Relaxed surfaces of Zr3Te (I-4)

Miller indices refer to the conventional cell with roughly a = 11.4 Å, c = 5.7 Å. A slab's termination, or an adsorbate's site, needn't be the most stable one. Unless it was free, the lattice is the bulk crystal's, which may come from another functional.

A (110) slab (8 Te and 24 Zr atoms), relaxed in RPBE:
32
Lattice="5.7111 0 0 2.8555 8.1091 0 0 0 29.6552" pbc="T T F"
Te 4.058 6.157 7.587
Zr 5.827 3.803 7.926
Zr 6.962 6.669 7.971
Zr 1.399 0.931 8.352
Te 4.226 1.459 8.486
Zr 2.662 3.973 9.284
Zr 2.861 7.247 10.483
Zr 5.975 5.513 10.607
Zr 5.926 2.483 10.898
Zr 2.85 0.768 11.044
Zr 2.685 4.245 12.329
Te 4.47 6.672 12.847
Te 4.18 1.976 13.403
Zr 7.323 7.136 13.481
Zr 1.324 1.318 13.853
Zr 5.804 4.307 14.037
Zr 2.949 3.802 15.618
Zr 4.18 6.791 15.802
Zr 4.468 0.973 16.175
Te 7.035 6.133 16.252
Te 1.615 1.438 16.808
Zr 5.54 3.864 17.326
Zr 5.705 7.341 18.611
Zr 3.071 5.626 18.757
Zr 3.119 2.596 19.048
Zr 5.716 0.862 19.172
Zr 5.518 4.136 20.371
Te 7.082 6.65 21.169
Zr 4.255 7.178 21.304
Zr 4.107 1.44 21.684
Zr 2.971 4.306 21.729
Te 1.202 1.952 22.068

A (110) slab with H added as an adsorbate (1 H, 16 Te and 48 Zr atoms), relaxed in RPBE with the first 32 atoms held:
65
Lattice="2.8555 8.1091 0 -11.4221 0 0 0 0 29.6552" pbc="T T F"
Te -7.364 6.157 6.337
Te -1.653 6.157 6.337
Zr -5.595 3.803 6.676
Zr 0.116 3.803 6.676
Zr -4.46 6.669 6.721
Zr 1.251 6.669 6.721
Zr -10.023 0.931 7.102
Zr -4.312 0.931 7.102
Te -7.196 1.459 7.236
Te -1.485 1.459 7.236
Zr -8.76 3.973 8.034
Zr -3.049 3.973 8.034
Zr -8.561 7.247 9.233
Zr -2.85 7.247 9.233
Zr -5.447 5.513 9.357
Zr 0.264 5.513 9.357
Zr -5.496 2.483 9.648
Zr 0.215 2.483 9.648
Zr -8.572 0.768 9.794
Zr -2.861 0.768 9.794
Zr -8.737 4.245 11.079
Zr -3.026 4.245 11.079
Te -6.952 6.672 11.597
Te -1.241 6.672 11.597
Te -7.242 1.976 12.153
Te -1.531 1.976 12.153
Zr -4.099 7.136 12.231
Zr 1.612 7.136 12.231
Zr -10.098 1.318 12.603
Zr -4.387 1.318 12.603
Zr -5.618 4.307 12.787
Zr 0.093 4.307 12.787
Zr -8.477 3.83 14.33
Zr -2.777 3.817 14.334
Zr -1.545 6.739 14.518
Zr -7.254 6.762 14.53
Zr -7.089 0.982 14.946
Zr -1.376 0.973 14.953
Te -4.455 6.159 15.027
Te 1.256 6.156 15.028
Te -9.985 1.44 15.487
Te -4.273 1.407 15.506
Zr -5.826 3.96 16.399
Zr -0.116 3.963 16.397
Zr -8.406 5.733 17.344
Zr -2.695 5.711 17.337
Zr -8.314 2.532 17.46
Zr -2.592 2.532 17.466
Zr -5.605 7.12 17.983
Zr 0.098 7.129 17.974
Zr 0.057 1.113 18.14
Zr -5.663 1.145 18.166
Zr -9.869 4.145 19.474
Zr -4.135 4.143 19.502
Zr -6.964 4.154 19.537
Zr -1.264 4.169 19.568
Zr -2.711 6.998 20.074
Zr -8.425 1.259 20.155
Zr -2.702 1.272 20.158
Zr -8.412 6.948 20.165
H -8.448 4.974 20.8
Te -5.516 6.445 21.006
Te 0.115 6.463 21
Te 0.156 1.832 21.112
Te -5.559 1.861 21.121

A (110) slab with H added as an adsorbate (1 H, 16 Te and 48 Zr atoms), relaxed in RPBE with the first 32 atoms held:
65
Lattice="2.8555 8.1091 0 -11.4221 0 0 0 0 29.6552" pbc="T T F"
Te -7.364 6.157 6.337
Te -1.653 6.157 6.337
Zr -5.595 3.803 6.676
Zr 0.116 3.803 6.676
Zr -4.46 6.669 6.721
Zr 1.251 6.669 6.721
Zr -10.023 0.931 7.102
Zr -4.312 0.931 7.102
Te -7.196 1.459 7.236
Te -1.485 1.459 7.236
Zr -8.76 3.973 8.034
Zr -3.049 3.973 8.034
Zr -8.561 7.247 9.233
Zr -2.85 7.247 9.233
Zr -5.447 5.513 9.357
Zr 0.264 5.513 9.357
Zr -5.496 2.483 9.648
Zr 0.215 2.483 9.648
Zr -8.572 0.768 9.794
Zr -2.861 0.768 9.794
Zr -8.737 4.245 11.079
Zr -3.026 4.245 11.079
Te -6.952 6.672 11.597
Te -1.241 6.672 11.597
Te -7.242 1.976 12.153
Te -1.531 1.976 12.153
Zr -4.099 7.136 12.231
Zr 1.612 7.136 12.231
Zr -10.098 1.318 12.603
Zr -4.387 1.318 12.603
Zr -5.618 4.307 12.787
Zr 0.093 4.307 12.787
Zr -8.471 3.799 14.375
Zr -2.755 3.8 14.371
Zr -7.232 6.79 14.562
Zr -1.521 6.792 14.551
Zr -6.952 0.971 14.922
Zr -1.242 0.974 14.913
Te -4.38 6.128 15
Te 1.335 6.133 15.006
Te -9.803 1.438 15.57
Te -4.094 1.442 15.56
Zr -5.884 3.868 16.095
Zr -0.17 3.869 16.066
Zr -5.706 7.322 17.362
Zr 0.009 7.351 17.353
Zr -8.33 5.619 17.524
Zr -2.622 5.622 17.499
Zr -8.313 2.585 17.829
Zr -2.601 2.603 17.813
Zr -0.016 0.802 17.9
Zr -5.715 0.856 17.914
Zr -5.889 4.098 19.116
Zr -0.149 4.165 19.085
Te -4.306 6.636 19.891
Te 1.421 6.687 19.881
Zr -1.418 7.189 20.042
Zr -7.121 7.198 20.201
Zr -1.535 1.465 20.426
Zr -7.239 1.425 20.455
Zr -2.673 4.325 20.488
Zr -8.42 4.363 20.584
Te -10.126 1.985 20.671
Te -4.434 1.959 20.786
H -7.454 5.788 21.591

A (110) slab (16 Te and 48 Zr atoms), relaxed in RPBE with the first 32 atoms held:
64
Lattice="2.8555 8.1091 0 -11.4221 0 0 0 0 29.6552" pbc="T T F"
Te -7.364 6.157 6.337
Te -1.653 6.157 6.337
Zr -5.595 3.803 6.676
Zr 0.116 3.803 6.676
Zr -4.46 6.669 6.721
Zr 1.251 6.669 6.721
Zr -10.023 0.931 7.102
Zr -4.312 0.931 7.102
Te -7.196 1.459 7.236
Te -1.485 1.459 7.236
Zr -8.76 3.973 8.034
Zr -3.049 3.973 8.034
Zr -8.561 7.247 9.233
Zr -2.85 7.247 9.233
Zr -5.447 5.513 9.357
Zr 0.264 5.513 9.357
Zr -5.496 2.483 9.648
Zr 0.215 2.483 9.648
Zr -8.572 0.768 9.794
Zr -2.861 0.768 9.794
Zr -8.737 4.245 11.079
Zr -3.026 4.245 11.079
Te -6.952 6.672 11.597
Te -1.241 6.672 11.597
Te -7.242 1.976 12.153
Te -1.531 1.976 12.153
Zr -4.099 7.136 12.231
Zr 1.612 7.136 12.231
Zr -10.098 1.318 12.603
Zr -4.387 1.318 12.603
Zr -5.618 4.307 12.787
Zr 0.093 4.307 12.787
Zr -8.486 3.816 14.333
Zr -2.775 3.816 14.332
Zr -7.247 6.733 14.512
Zr -1.536 6.733 14.511
Zr -7.068 0.988 14.949
Zr -1.357 0.989 14.949
Te -4.446 6.164 15.025
Te 1.265 6.164 15.025
Te -9.964 1.391 15.516
Te -4.253 1.392 15.516
Zr -5.817 3.965 16.387
Zr -0.105 3.965 16.389
Zr -8.396 5.728 17.333
Zr -2.686 5.73 17.333
Zr -8.306 2.559 17.465
Zr -2.595 2.56 17.464
Zr -5.604 7.158 17.967
Zr 0.108 7.158 17.967
Zr -5.659 1.16 18.175
Zr 0.053 1.16 18.176
Zr -9.879 4.169 19.466
Zr -4.169 4.17 19.465
Zr -6.967 4.195 19.562
Zr -1.256 4.194 19.562
Zr -8.417 7.009 20.074
Zr -2.706 7.009 20.074
Zr -8.418 1.303 20.162
Zr -2.707 1.302 20.161
Te -5.548 6.476 20.997
Te 0.164 6.475 20.998
Te -5.554 1.886 21.128
Te 0.157 1.883 21.129
